Relaxed point defects in Ba3GeO (Pnma)

Each is one defect in a periodic cell, named by the atoms that it adds and removes. Nearby atoms may have rearranged, and its site needn't be the most stable one. Unless it was free, the lattice is the bulk crystal's, which may come from another functional.

One Ba vacancy (Ba35Ge12O12), relaxed in r2SCAN+rVV10:
59
Lattice="7.5801 0 -7.5114 0 -10.7049 0 0 0 -22.5341" pbc="T T T"
Ge 7.397 -2.676 -26.338
Ba 5.642 -10.565 -24.41
Ba 5.642 -5.492 -24.41
Ge 3.869 -2.676 -22.599
Ge 3.946 -8.029 -22.484
Ba 7.471 -8.029 -22.117
Ba 1.688 -10.189 -20.734
Ba 1.688 -5.869 -20.734
Ba 5.582 -4.925 -20.716
Ba 5.582 -0.427 -20.716
Ba 4.283 -8.029 -18.928
Ba 3.108 -2.676 -18.922
O 3.709 -5.349 -18.846
O 3.709 -0.004 -18.846
Ge 0.011 -8.029 -18.576
Ba 1.916 -10.294 -16.878
Ba 1.916 -5.763 -16.878
Ba 5.593 -5.035 -16.907
Ba 5.593 -0.318 -16.907
Ba 0.153 -2.676 -15.507
Ge 3.742 -8.029 -15.122
O 7.521 -5.318 -15.065
Ge 3.718 -2.676 -15.096
O 7.521 -0.035 -15.065
O 0.006 -5.318 -15
O 0.006 -0.034 -15
Ba 7.135 -8.029 -14.943
Ba 1.868 -5.014 -13.091
Ba 5.712 -4.927 -13.077
Ba 5.712 -0.426 -13.077
Ba 1.868 -0.339 -13.091
Ba 3.889 -8.029 -11.795
Ge 7.486 -8.029 -11.449
Ge 0.047 -8.029 -11.237
O 3.825 -5.346 -11.224
Ge 0.029 -2.676 -11.246
O 3.825 -0.007 -11.224
Ba 3.918 -2.676 -10.618
Ba 1.84 -10.298 -9.446
Ba 1.84 -5.759 -9.446
Ba 5.737 -10.178 -9.225
Ba 5.737 -5.879 -9.225
Ba 0.439 -2.676 -7.722
Ge 3.543 -8.029 -7.576
Ge 3.771 -2.676 -7.344
Ba 5.737 -4.906 -5.721
Ba 5.737 -0.446 -5.721
Ba 1.859 -10.585 -5.629
Ba 1.859 -5.473 -5.629
Ba 4.302 -8.029 -4.308
Ge 0.035 -2.676 -3.871
O 3.788 -10.623 -3.789
O 3.788 -5.434 -3.789
Ba 3.519 -2.676 -3.518
Ba 1.864 -10.113 -1.884
Ba 1.864 -5.944 -1.884
Ba 0.428 -2.676 -0.447
O 0.037 -5.229 -0.072
O 0.037 -0.123 -0.072

F in place of one O atom (Ba72FGe24O23, charge +1), relaxed in r2SCAN+rVV10:
120
Lattice="7.5801 10.7049 -7.5114 7.5801 -10.7049 -7.5114 -15.1602 0 -7.5114" pbc="T T T"
Ba 2.221 -0.41 -20.852
Ba -1.691 -0.397 -20.316
Ge 0.255 -2.637 -18.889
O -3.772 -0.012 -18.773
O 3.793 -0.007 -18.792
Ge -0.237 2.661 -18.737
Ba -3.93 -2.688 -18.197
Ba 1.619 0.425 -17.167
Ba 9.169 0.412 -17.192
Ba -2.185 -5.79 -16.603
Ba -2.177 0.429 -16.591
Ba 5.403 0.429 -16.618
Ba -2.155 4.928 -16.63
Ba -0.128 -2.673 -15.616
Ba 7.448 -2.676 -15.587
Ge -4.087 -8.047 -15.115
Ge -4.041 2.697 -15.098
Ge 3.533 2.69 -15.107
O -7.579 -5.361 -15.01
O -0.009 -5.348 -15.029
O -0.004 0.002 -15.024
O 7.575 0.002 -15.025
O -0.002 5.352 -15.027
Ge -3.535 -2.677 -14.943
Ge 4.043 -2.683 -14.936
Ge -3.561 8.046 -14.94
Ba -7.476 -7.933 -14.482
Ba -7.461 2.677 -14.456
Ba 7.702 2.678 -14.453
Ba 0.116 2.677 -14.444
Ba -5.408 -4.902 -13.41
Ba 2.157 -4.919 -13.419
Ba -5.415 -0.419 -13.418
Ba 2.158 -0.427 -13.423
Ba 9.735 -0.416 -13.431
Ba -5.402 5.768 -13.406
Ba 2.166 5.771 -13.422
Ba -9.217 -4.907 -12.868
Ba -1.615 -4.924 -12.863
Ba 5.957 -4.937 -12.873
Ba -9.209 -0.412 -12.867
Ba -1.621 -0.422 -12.859
Ba 5.952 -0.414 -12.865
Ba -9.199 5.776 -12.851
Ba -1.623 5.772 -12.874
Ba 5.959 5.776 -12.865
Ba 3.883 -8.016 -11.855
Ba -3.67 -8.01 -11.842
Ba -3.674 2.674 -11.832
Ba 3.905 2.673 -11.846
Ba 11.489 2.688 -11.839
O 3.785 -5.356 -11.269
O -3.79 -5.348 -11.269
Ge -7.342 -2.665 -11.342
Ge 0.25 -2.676 -11.343
Ge 7.819 -2.681 -11.347
O -3.786 -0.001 -11.263
O 3.786 0.002 -11.271
O 3.789 5.349 -11.264
O -3.785 5.357 -11.264
Ge 0.25 8.023 -11.338
Ge -0.25 -8.022 -11.195
Ge -7.819 2.684 -11.187
Ge -0.251 2.677 -11.191
Ge 7.342 2.667 -11.192
Ba -11.489 -2.687 -10.695
Ba -3.905 -2.672 -10.688
Ba 3.674 -2.674 -10.701
Ba -3.883 8.017 -10.679
Ba 3.669 8.011 -10.692
Ba -5.959 -5.775 -9.669
Ba 1.622 -5.771 -9.66
Ba 9.199 -5.774 -9.683
Ba -5.952 0.416 -9.668
Ba 1.621 0.423 -9.675
Ba 9.209 0.413 -9.666
Ba -5.957 4.939 -9.66
Ba 1.614 4.925 -9.67
Ba 9.216 4.909 -9.666
Ba -2.167 -5.77 -9.111
Ba 5.401 -5.767 -9.127
Ba -9.735 0.417 -9.102
Ba -2.159 0.428 -9.111
Ba 5.414 0.42 -9.116
Ba -2.157 4.919 -9.115
Ba 5.407 4.903 -9.123
Ba -7.703 -2.677 -8.08
Ba -0.117 -2.676 -8.09
Ba 7.461 -2.675 -8.077
Ba 7.476 7.935 -8.052
Ge 3.561 -8.046 -7.593
Ge -4.043 2.683 -7.597
Ge 3.534 2.678 -7.59
O 0.001 -5.351 -7.506
O -7.576 -0.001 -7.509
O 0.003 -0.001 -7.509
O 7.58 0.001 -7.511
O 0.008 5.349 -7.505
O 7.579 5.362 -7.523
Ge -3.533 -2.689 -7.426
Ge 4.04 -2.695 -7.436
Ge 4.087 8.048 -7.419
Ba -7.448 2.678 -6.947
Ba 0.127 2.674 -6.917
Ba 2.155 -4.927 -5.904
Ba -5.404 -0.428 -5.916
Ba 2.177 -0.428 -5.942
Ba 2.185 5.792 -5.93
Ba -1.62 -0.424 -5.367
Ba -9.17 -0.412 -5.342
Ba 3.93 2.689 -4.336
O 3.79 -5.352 -3.755
Ge 0.237 -2.66 -3.797
O 3.771 0.014 -3.76
O 3.79 5.353 -3.755
O -3.793 0.008 -3.741
Ge -0.256 2.638 -3.643
Ba 1.691 0.398 -2.218
Ba -2.221 0.41 -1.682
F 0 0 0

F in place of one O atom (Ba36FGe12O11, charge +1), relaxed in HSE06:
60
Lattice="7.5801 0 -7.5114 0 -10.7049 0 -7.5801 0 -15.0228" pbc="T T T"
Ba 0.131 -7.911 -21.989
Ba -1.611 -4.905 -20.344
Ba -1.721 -0.411 -20.323
Ge 0.257 -2.632 -18.877
O -3.786 0 -18.78
Ge -0.237 -8.041 -18.743
Ba -3.931 -2.703 -18.199
Ba 1.596 -5.78 -17.194
Ba 1.646 -10.272 -17.144
Ba -2.129 -10.272 -16.595
Ba -2.196 -5.805 -16.592
Ba -0.139 -2.694 -15.602
Ge -4.09 -8.054 -15.109
Ge 3.528 -8.041 -15.112
O -0.01 -5.357 -15.033
F -7.576 -0.004 -15.024
O 0.005 -0.003 -15.021
Ge -3.548 -2.635 -14.949
Ba 0.144 -8.016 -14.451
Ba -5.364 -4.916 -13.413
Ba 2.188 -4.93 -13.441
Ba 2.138 -0.443 -13.411
Ba -5.374 -0.419 -13.313
Ba -1.608 -0.425 -12.865
Ba -1.586 -4.928 -12.847
Ba 3.885 -8.017 -11.876
Ba -3.665 -8.019 -11.842
O 3.793 -10.691 -11.255
O -3.785 -5.35 -11.266
O 3.789 -5.358 -11.268
Ge 0.262 -2.683 -11.336
O -3.785 -0.014 -11.281
Ge -0.258 -8.026 -11.202
Ba -3.879 -2.689 -10.669
Ba 3.668 -2.687 -10.698
Ba 1.61 -10.286 -9.675
Ba 1.59 -5.779 -9.688
Ba 5.383 -10.293 -9.222
Ba -2.133 -10.267 -9.122
Ba -2.179 -5.779 -9.094
Ba 5.369 -5.794 -9.124
Ba -0.141 -2.692 -8.09
Ge 3.553 -8.072 -7.591
O 0.017 -5.35 -7.501
O 0.002 -0.001 -7.516
Ge -3.523 -2.669 -7.423
Ge 4.098 -2.653 -7.429
Ba 0.139 -8.014 -6.938
Ba 2.209 -4.902 -5.949
Ba 2.135 -0.439 -5.937
Ba -1.64 -0.436 -5.393
Ba -1.597 -4.93 -5.346
Ba 3.94 -8.002 -4.34
O 3.792 -5.354 -3.756
Ge 0.243 -2.669 -3.795
Ge -0.256 -8.074 -3.659
Ba 1.724 -10.302 -2.215
Ba 1.613 -5.803 -2.19
Ba -0.124 -2.794 -0.55
O 0.002 -5.354 0

F in place of one O atom (Ba36FGe12O11, atomic moments summing to 0.3 μB), relaxed in HSE06:
60
Lattice="7.5801 0 -7.5114 0 -10.7049 0 -7.5801 0 -15.0228" pbc="T T T"
Ba 0.109 -7.915 -21.992
Ba -1.608 -4.912 -20.35
Ba -1.725 -0.412 -20.338
Ge 0.261 -2.64 -18.888
Ge -0.239 -8.029 -18.729
Ba -3.921 -2.707 -18.202
Ba 1.606 -5.765 -17.185
Ba 1.656 -10.272 -17.13
Ba -2.123 -10.285 -16.613
Ba -2.198 -5.784 -16.593
Ba -0.115 -2.692 -15.599
Ge -4.071 -8.072 -15.112
Ge 3.539 -8.053 -15.118
O -0.008 -5.356 -15.034
O 0.006 -0.002 -15.022
Ge -3.562 -2.621 -14.942
Ba 0.126 -8.017 -14.454
Ba -5.365 -4.921 -13.409
Ba 2.191 -4.938 -13.44
Ba 2.139 -0.438 -13.406
Ba -5.386 -0.415 -13.304
Ba -1.59 -4.942 -12.858
Ba -1.615 -0.429 -12.881
Ba 3.874 -8.024 -11.863
Ba -3.68 -8.015 -11.823
O 3.79 -10.696 -11.253
O 3.79 -5.363 -11.27
O -3.784 -5.345 -11.27
Ge 0.259 -2.691 -11.349
O -3.786 -0.014 -11.284
Ge -0.253 -8.018 -11.188
Ba -3.868 -2.685 -10.672
Ba 3.685 -2.694 -10.712
Ba 1.62 -10.278 -9.654
Ba 1.597 -5.769 -9.679
Ba 5.39 -10.291 -9.235
Ba -2.135 -10.269 -9.133
Ba -2.19 -5.772 -9.098
Ba 5.37 -5.785 -9.13
Ba -0.119 -2.691 -8.08
Ge 3.568 -8.087 -7.595
O 0.011 -5.353 -7.506
O -0.002 0 -7.516
Ge -3.537 -2.655 -7.419
Ge 4.076 -2.634 -7.424
Ba 0.123 -8.016 -6.935
Ba 2.199 -4.926 -5.943
Ba 2.129 -0.422 -5.928
Ba -1.65 -0.435 -5.405
Ba -1.596 -4.944 -5.349
Ba 3.926 -8.004 -4.334
O 3.793 -5.355 -3.759
Ge 0.246 -2.679 -3.807
O 3.792 -0.003 -3.757
Ge -0.255 -8.069 -3.649
Ba 1.73 -10.292 -2.198
Ba 1.615 -5.794 -2.19
Ba -0.104 -2.795 -0.546
O 0.003 -5.355 -0.002
F 0.002 -0.003 -0.003

One interstitial H atom (Ba24Ge8HO8), relaxed in r2SCAN+rVV10 with the lattice free:
41
Lattice="-7.5654 0 -7.5172 7.5663 0 -7.5179 -0.0013 -10.703 22.5527" pbc="T T T"
Ba -0.103 -2.679 -8.073
Ba -5.463 -0.417 -5.909
Ba 2.097 -0.391 -5.896
Ba -1.679 -0.429 -5.424
Ba 5.883 -0.394 -5.434
Ge 0.17 -2.687 -3.835
Ba -3.914 -2.678 -3.245
Ba 3.652 -2.675 -3.246
Ba -0.104 -2.674 -0.555
O -0.019 -5.356 -0.021
Ge -3.611 -2.659 0.035
Ge 3.955 -2.694 0.035
Ba 2.097 -4.961 1.621
Ba -5.463 -4.936 1.609
Ba 5.883 -4.958 2.083
Ba -1.679 -4.924 2.094
O -3.81 -5.367 3.733
O 3.761 -5.358 3.729
Ge 0.169 -2.666 3.683
Ge -0.247 -8.028 3.81
Ba -5.939 -5.735 5.364
Ba 1.631 -5.746 5.37
Ba -2.133 -5.736 5.822
Ba 5.424 -5.699 5.851
H -3.839 -8.028 5.963
Ge 3.585 -8.028 7.359
O -0.029 -5.355 7.479
Ge -3.968 -8.028 7.63
Ba 0.096 -8.028 8.032
Ba 3.84 -8.028 10.609
Ba -3.68 -8.028 10.809
O 3.755 -10.688 11.25
Ge -0.199 -8.028 11.322
Ba -5.935 -10.309 12.888
Ba 1.626 -10.321 12.881
Ba 5.432 -10.32 13.339
Ba -2.143 -10.356 13.369
O -0.019 -10.699 15.014
Ba -0.025 -8.028 15.561
O 3.76 -10.697 18.765
O -0.03 -10.7 22.514

N in place of one O atom (Ba36Ge12NO11, charge -1), loosely relaxed in r2SCAN+rVV10:
60
Lattice="7.5801 0 -7.5114 0 -10.7049 0 -7.5801 0 -15.0228" pbc="T T T"
Ba 0.161 -8.061 -21.908
Ba -1.602 -4.954 -20.393
Ba -1.594 -0.485 -20.393
Ge 0.258 -2.735 -18.818
Ge -0.245 -8.027 -18.647
Ba -3.903 -2.659 -18.211
Ba 1.648 -10.294 -17.177
Ba 1.612 -5.769 -17.188
Ba -2.145 -10.285 -16.655
Ba -2.168 -5.746 -16.633
Ba -0.133 -2.683 -15.56
Ge -3.995 -8.027 -15.077
Ge 3.544 -8.041 -15.096
O -0.002 -10.701 -15.027
O -7.576 -5.363 -15.024
O 0.018 -5.353 -15.016
Ge -3.505 -2.708 -14.959
Ba 0.114 -8.021 -14.477
Ba -5.428 -0.459 -13.472
Ba -5.403 -4.938 -13.447
Ba 2.186 -4.942 -13.427
Ba 2.135 -0.426 -13.416
Ba -1.613 -4.952 -12.871
Ba -1.668 -0.424 -12.9
Ba -3.675 -8.043 -11.825
Ba 3.917 -8.036 -11.816
O -3.784 -5.359 -11.267
O 3.789 -5.348 -11.272
Ge 0.239 -2.673 -11.349
O 3.766 -0.01 -11.31
O -3.764 -10.7 -11.229
Ge -0.232 -8.036 -11.19
Ba -3.913 -2.672 -10.715
Ba 3.682 -2.667 -10.71
Ba 1.622 -5.76 -9.665
Ba 1.675 -10.283 -9.632
Ba -2.128 -10.289 -9.125
Ba 5.43 -10.242 -9.063
Ba -2.183 -5.765 -9.111
Ba 5.403 -5.764 -9.087
Ba -0.11 -2.683 -8.058
Ge 3.507 -8.001 -7.578
O -0.013 -5.353 -7.524
Ge 4.001 -2.678 -7.459
O 0.004 -0.003 -7.508
Ge -3.541 -2.667 -7.442
Ba 0.143 -8.02 -6.975
Ba 2.171 -4.965 -5.905
Ba 2.153 -0.427 -5.893
Ba -1.606 -4.942 -5.35
Ba -1.648 -0.419 -5.362
Ba 3.912 -8.049 -4.326
Ge 0.252 -2.68 -3.889
O 3.795 -5.354 -3.759
O 3.789 -0.002 -3.759
Ge -0.25 -7.976 -3.722
Ba 1.602 -10.214 -2.139
Ba 1.61 -5.749 -2.149
Ba -0.155 -2.655 -0.623
N 0 -0.007 -0.004

N in place of one O atom (Ba36Ge12NO11, charge +1), relaxed in r2SCAN+rVV10:
60
Lattice="7.5801 0 -7.5114 0 -10.7049 0 -7.5801 0 -15.0228" pbc="T T T"
Ba 0.161 -7.812 -21.921
N 0.18 -2.516 -20.633
Ba -1.569 -4.662 -20.397
Ba -1.678 -0.522 -20.354
Ge -0.203 -7.945 -18.711
Ge 0.285 -2.513 -18.684
Ba -4.032 -2.667 -18.192
Ba 1.66 -10.208 -17.155
Ba 1.63 -5.703 -17.176
Ba -2.124 -10.303 -16.663
Ba -2.203 -5.722 -16.624
Ba -0.054 -2.634 -15.581
Ge -4.072 -8.046 -15.162
Ge 3.52 -7.991 -15.13
O -0.026 -5.305 -15.051
O 0.005 -10.642 -15.04
Ge -3.473 -2.57 -14.99
Ba 0.091 -7.967 -14.494
Ba 2.145 -4.901 -13.439
Ba -5.514 -4.626 -13.374
Ba 2.114 -0.373 -13.424
Ba -5.443 -0.535 -13.307
Ba -1.663 -4.892 -12.907
Ba -1.664 -0.332 -12.921
Ba 3.851 -7.975 -11.895
Ba -3.762 -7.937 -11.912
Ge 0.203 -2.64 -11.372
O -3.791 -10.681 -11.274
O 3.769 -10.633 -11.289
O -3.806 -5.267 -11.274
O 3.764 -5.325 -11.29
Ge -0.283 -7.969 -11.239
Ba 3.672 -2.664 -10.778
Ba -3.729 -2.625 -10.607
Ba 1.581 -10.255 -9.712
Ba 1.574 -5.723 -9.717
Ba 5.356 -10.263 -9.291
Ba -2.134 -10.174 -9.178
Ba 5.358 -5.808 -9.153
Ba -2.173 -5.763 -9.139
Ba -0.088 -2.646 -8.076
O -0.007 -10.645 -7.558
Ge 3.523 -8.058 -7.633
O 0.009 -5.325 -7.539
Ge 4.007 -2.601 -7.521
Ge -3.552 -2.631 -7.39
Ba 0.152 -7.976 -6.945
Ba 2.204 -4.891 -5.964
Ba 2.153 -0.354 -5.975
Ba -1.665 -0.367 -5.471
Ba -1.614 -4.918 -5.385
Ba 4.072 -7.948 -4.392
Ge 0.227 -2.611 -3.963
O 3.766 -10.677 -3.795
O 3.787 -5.291 -3.788
Ge -0.307 -8.033 -3.701
Ba 1.743 -10.196 -2.292
Ba 1.623 -5.831 -2.224
Ba -0.143 -2.801 -0.675
O -0.02 -5.353 -0.07

N in place of one O atom (Ba36Ge12NO11, atomic moments summing to 0.3 μB), relaxed in r2SCAN+rVV10:
60
Lattice="7.5801 0 -7.5114 0 -10.7049 0 -7.5801 0 -15.0228" pbc="T T T"
Ba 0.183 -7.863 -21.976
N 0.176 -2.579 -20.615
Ba -1.552 -4.708 -20.412
Ba -1.645 -0.544 -20.394
Ge -0.178 -7.958 -18.75
Ge 0.246 -2.57 -18.655
Ba -3.975 -2.66 -18.198
Ba 1.656 -10.209 -17.151
Ba 1.628 -5.713 -17.182
Ba -2.127 -10.301 -16.674
Ba -2.179 -5.711 -16.641
Ba -0.073 -2.632 -15.572
Ge -4.044 -8.02 -15.182
Ge 3.517 -7.984 -15.127
O 0.002 -10.638 -15.037
O -0.016 -5.309 -15.044
Ge -3.482 -2.589 -14.983
Ba 0.089 -7.965 -14.485
Ba 2.147 -4.891 -13.436
Ba -5.522 -4.651 -13.389
Ba 2.11 -0.371 -13.421
Ba -5.499 -0.583 -13.28
Ba -1.676 -4.895 -12.915
Ba -1.692 -0.335 -12.936
Ba -3.786 -7.953 -11.929
Ba 3.866 -7.967 -11.897
Ge 0.187 -2.625 -11.375
O -3.794 -10.677 -11.265
O 3.764 -10.631 -11.29
O -3.809 -5.277 -11.273
O 3.763 -5.312 -11.296
Ge -0.281 -7.965 -11.232
Ba 3.663 -2.642 -10.76
Ba -3.752 -2.628 -10.616
Ba 1.587 -10.24 -9.703
Ba 1.58 -5.717 -9.707
Ba 5.357 -10.21 -9.26
Ba -2.137 -10.167 -9.173
Ba -2.179 -5.766 -9.14
Ba 5.36 -5.773 -9.147
Ba -0.09 -2.641 -8.08
O -0.007 -10.64 -7.551
Ge 3.515 -8.024 -7.626
O -0.002 -5.319 -7.538
Ge 3.989 -2.62 -7.518
Ge -3.551 -2.626 -7.394
Ba 0.151 -7.97 -6.935
Ba 2.204 -4.889 -5.953
Ba 2.159 -0.356 -5.965
Ba -1.614 -4.9 -5.385
Ba -1.661 -0.364 -5.449
Ba 4.079 -7.959 -4.389
Ge 0.245 -2.605 -3.958
O 3.788 -10.676 -3.803
O 3.8 -5.295 -3.794
Ge -0.296 -8.014 -3.695
Ba 1.733 -10.197 -2.277
Ba 1.63 -5.795 -2.225
Ba -0.147 -2.759 -0.662
O -0.013 -5.36 -0.096

Ag in place of one Ba atom (AgBa35Ge12O12, charge -1), loosely relaxed in r2SCAN+rVV10:
60
Lattice="7.5801 0 -7.5114 0 -10.7049 0 -7.5801 0 -15.0228" pbc="T T T"
Ba -1.53 -5.147 -20.484
Ba -1.573 -0.258 -20.485
Ge 0.199 -2.702 -18.883
Ge -0.344 -8.029 -18.751
Ba -3.899 -2.688 -18.316
Ba 1.635 -10.292 -17.208
Ba 1.604 -5.737 -17.244
Ba -2.185 -10.297 -16.667
Ba -2.219 -5.758 -16.657
Ba -0.098 -2.679 -15.599
Ge 3.519 -8.041 -15.155
O 0.005 -10.688 -15.06
O 0.008 -5.363 -15.059
Ge -4.097 -8.065 -14.993
Ge -3.479 -2.645 -15.028
Ba 0.135 -8.015 -14.486
Ba -5.423 -4.878 -13.535
Ba -5.489 -0.483 -13.486
Ag -6.425 -8.018 -13.357
Ba 2.18 -4.928 -13.426
Ba 2.123 -0.429 -13.401
Ba -1.628 -4.923 -12.898
Ba -1.674 -0.413 -12.928
Ba 3.881 -8.026 -11.863
Ba -3.534 -8.025 -11.741
Ge 0.219 -2.664 -11.353
O -3.785 -5.327 -11.282
O -3.792 -0.024 -11.271
O 3.805 -10.684 -11.249
Ge -0.191 -8.03 -11.236
O 3.804 -5.36 -11.246
Ba -3.938 -2.675 -10.727
Ba 3.692 -2.668 -10.683
Ba 1.63 -5.742 -9.652
Ba 1.668 -10.293 -9.634
Ba -2.156 -10.366 -9.12
Ba -2.207 -5.696 -9.091
Ba 5.496 -10.102 -9.047
Ba 5.435 -5.925 -9.032
Ba -0.113 -2.686 -8.035
Ge 3.37 -8.033 -7.623
O -0.041 -5.346 -7.529
Ge -3.573 -2.658 -7.461
O -0.033 -0.012 -7.526
Ge 3.953 -2.669 -7.442
Ba 0.036 -8.021 -7.044
Ba 2.156 -4.984 -5.877
Ba 2.106 -0.398 -5.86
Ba -1.609 -4.955 -5.323
Ba -1.643 -0.404 -5.346
Ba 3.808 -8.038 -4.428
Ge 0.255 -2.672 -3.954
Ge -0.264 -8.032 -3.807
O 3.77 -10.668 -3.748
O 3.767 -5.415 -3.745
Ba 1.591 -10.143 -2.013
Ba 1.562 -5.952 -2.022
Ba -0.275 -2.688 -0.737
O -0.002 -5.15 -0.083
O -0.012 -0.213 -0.08

Ag in place of one Ba atom (AgBa35Ge12O12, charge +1), relaxed in r2SCAN+rVV10:
60
Lattice="7.5801 0 -7.5114 0 -10.7049 0 -7.5801 0 -15.0228" pbc="T T T"
Ba 0.106 -8.116 -22.017
Ba -1.613 -5.087 -20.535
Ba -1.361 -0.543 -20.32
O -3.715 -5.458 -18.842
Ge 0.096 -3.008 -18.764
O -3.652 -0.071 -18.795
Ge -0.118 -8.237 -18.722
Ba -3.797 -2.743 -18.293
Ba 1.669 -5.843 -17.181
Ag 1.508 -9.199 -16.87
Ba -2.013 -5.666 -16.8
Ba -2.026 -10.348 -16.729
Ba 0.019 -2.783 -15.545
Ge -3.938 -8.04 -15.166
Ge 3.265 -8.191 -15.107
O -7.429 -5.471 -15.066
O -0.013 -5.302 -14.999
Ge -3.457 -2.699 -14.999
O -7.44 -0.078 -15.034
O -2.703 -9.324 -14.291
Ba -0.274 -7.848 -14.302
Ba 2.387 -0.459 -13.514
Ba -5.123 -0.225 -13.535
Ba -5.318 -4.971 -13.4
Ba 2.246 -5.048 -13.401
Ba -1.665 -4.761 -12.775
Ba -1.514 -0.424 -12.766
Ba 4.033 -8.116 -11.863
Ba -3.67 -8.16 -11.823
Ge 0.476 -2.714 -11.396
O -3.488 -0.118 -11.357
O 3.889 -0.076 -11.378
O 3.905 -5.452 -11.315
O -3.776 -5.342 -11.217
Ge -0.281 -8.041 -11.064
Ba 3.807 -2.747 -10.763
Ba -4.221 -2.504 -10.599
Ba 1.655 -10.354 -9.752
Ba 1.694 -5.809 -9.703
Ba 5.527 -5.831 -9.21
Ba 5.513 -10.431 -9.13
Ba -2.268 -10.346 -9.071
Ba -2.192 -5.809 -9.103
Ba -0.054 -2.74 -8.172
Ge 3.67 -8.115 -7.648
O 0.076 -5.416 -7.562
O 0.099 -0.083 -7.561
Ge 4.201 -2.765 -7.467
Ge -3.408 -2.82 -7.375
Ba 0.275 -8.104 -7.056
Ba 2.249 -4.99 -5.961
Ba 2.326 -0.498 -6.015
Ba -1.474 -4.998 -5.377
Ba -1.44 -0.517 -5.379
Ba 3.973 -8.143 -4.368
Ge 0.363 -2.802 -3.802
Ge -0.112 -8.123 -3.747
Ba 1.691 -10.436 -2.238
Ba 1.771 -5.899 -2.158
Ba 0.067 -2.773 -0.532

Ag in place of one Ba atom (AgBa35Ge12O12, charge -3), loosely relaxed in r2SCAN+rVV10:
60
Lattice="7.5801 0 -7.5114 0 -10.7049 0 -7.5801 0 -15.0228" pbc="T T T"
Ag -0.251 -8.028 -21.49
Ba -1.572 -4.942 -20.503
Ba -1.599 -0.385 -20.515
Ge -0.015 -8.034 -18.781
Ge 0.143 -2.662 -18.79
Ba -3.938 -2.67 -18.255
Ba 1.658 -10.276 -17.065
Ba 1.622 -5.746 -17.112
Ba -2.092 -10.368 -16.723
Ba -2.123 -5.693 -16.714
Ba -0.098 -2.678 -15.511
Ge -3.684 -8.018 -15.068
Ge 3.587 -8.028 -15.111
O 0.003 -5.341 -14.974
O -0.001 -0.009 -14.968
Ge -3.602 -2.674 -14.92
Ba 0.023 -8.014 -14.42
Ba -5.546 -5.273 -13.501
Ba 2.158 -4.943 -13.359
Ba -5.575 -0.159 -13.438
Ba 2.114 -0.418 -13.315
Ba -1.709 -4.922 -12.903
Ba -1.722 -0.415 -12.908
Ba -3.742 -8.033 -11.781
Ba 3.853 -8.032 -11.815
Ge 0.24 -2.676 -11.351
O -3.826 -10.701 -11.254
O -3.831 -5.365 -11.265
O 3.823 -10.693 -11.213
Ge -0.229 -8.05 -11.163
O 3.809 -5.369 -11.218
Ba -4.113 -2.677 -10.864
Ba 3.772 -2.687 -10.604
Ba 1.703 -10.328 -9.577
Ba 1.653 -5.739 -9.61
Ba -2.151 -10.371 -9.152
Ba -2.197 -5.703 -9.142
Ba 5.592 -10.003 -8.971
Ba 5.551 -6.03 -8.947
Ba -0.148 -2.687 -8.018
Ge 3.252 -8.046 -7.63
O -0.051 -5.333 -7.527
Ge -3.631 -2.656 -7.505
O -0.044 -0.029 -7.512
Ge 3.987 -2.65 -7.374
Ba -0.062 -8.022 -7.096
Ba 2.136 -5.018 -5.861
Ba 2.072 -0.345 -5.809
Ba -1.63 -5.009 -5.318
Ba -1.648 -0.372 -5.324
Ba 4.152 -8.026 -4.465
Ge 0.252 -2.693 -4.018
Ge -0.292 -8.019 -3.876
O 3.79 -5.417 -3.771
O 3.78 -10.635 -3.75
Ba 1.599 -6.037 -2.02
Ba 1.663 -9.963 -1.944
Ba -0.061 -2.669 -0.834
O 0.031 -5.061 -0.085
O 0.046 -0.269 -0.083

Ag in place of one Ba atom (AgBa35Ge12O12, charge -2, atomic moments summing to 0.3 μB), loosely relaxed in r2SCAN+rVV10:
60
Lattice="7.5801 0 -7.5114 0 -10.7049 0 -7.5801 0 -15.0228" pbc="T T T"
Ba -1.508 -5.157 -20.462
Ba -1.549 -0.232 -20.459
Ge 0.206 -2.702 -18.884
Ge -0.346 -8.053 -18.735
Ba -3.884 -2.688 -18.313
Ba 1.584 -5.744 -17.263
Ba 1.621 -10.301 -17.205
Ba -2.189 -10.287 -16.649
Ba -2.217 -5.77 -16.645
Ba -0.115 -2.676 -15.609
Ge 3.556 -8.022 -15.149
O 0.022 -5.351 -15.057
O 0.016 -10.695 -15.043
Ge -4.067 -8.043 -14.977
Ge -3.48 -2.65 -15.027
Ba 0.14 -8.011 -14.509
Ba -5.407 -4.906 -13.549
Ba -5.485 -0.456 -13.475
Ba 2.191 -4.94 -13.444
Ba 2.122 -0.431 -13.39
Ag -6.425 -8.011 -13.337
Ba -1.647 -4.924 -12.922
Ba -1.689 -0.413 -12.939
Ba 3.876 -8.03 -11.855
Ba -3.517 -8.028 -11.74
Ge 0.24 -2.668 -11.354
O -3.78 -5.332 -11.278
O -3.789 -0.021 -11.263
O 3.815 -10.685 -11.24
Ge -0.166 -8.035 -11.241
O 3.809 -5.367 -11.244
Ba -3.955 -2.678 -10.744
Ba 3.71 -2.672 -10.695
Ba 1.632 -5.737 -9.651
Ba 1.671 -10.308 -9.622
Ba -2.169 -10.39 -9.108
Ba -2.206 -5.68 -9.094
Ba 5.505 -10.103 -9.041
Ba 5.44 -5.913 -9.019
Ba -0.101 -2.688 -8.033
Ge 3.369 -8.042 -7.616
O -0.035 -5.344 -7.524
Ge -3.56 -2.654 -7.466
Ge 3.935 -2.676 -7.459
O -0.033 -0.018 -7.518
Ba 0.02 -8.022 -7.061
Ba 2.17 -4.979 -5.876
Ba 2.118 -0.396 -5.853
Ba -1.605 -4.967 -5.318
Ba -1.637 -0.399 -5.335
Ba 3.816 -8.034 -4.404
Ge 0.252 -2.683 -3.948
Ge -0.258 -8.033 -3.811
O 3.768 -10.664 -3.744
O 3.768 -5.411 -3.744
Ba 1.615 -10.139 -1.979
Ba 1.578 -5.94 -2
Ba -0.287 -2.685 -0.717
O -0.007 -5.144 -0.078
O -0.012 -0.212 -0.07
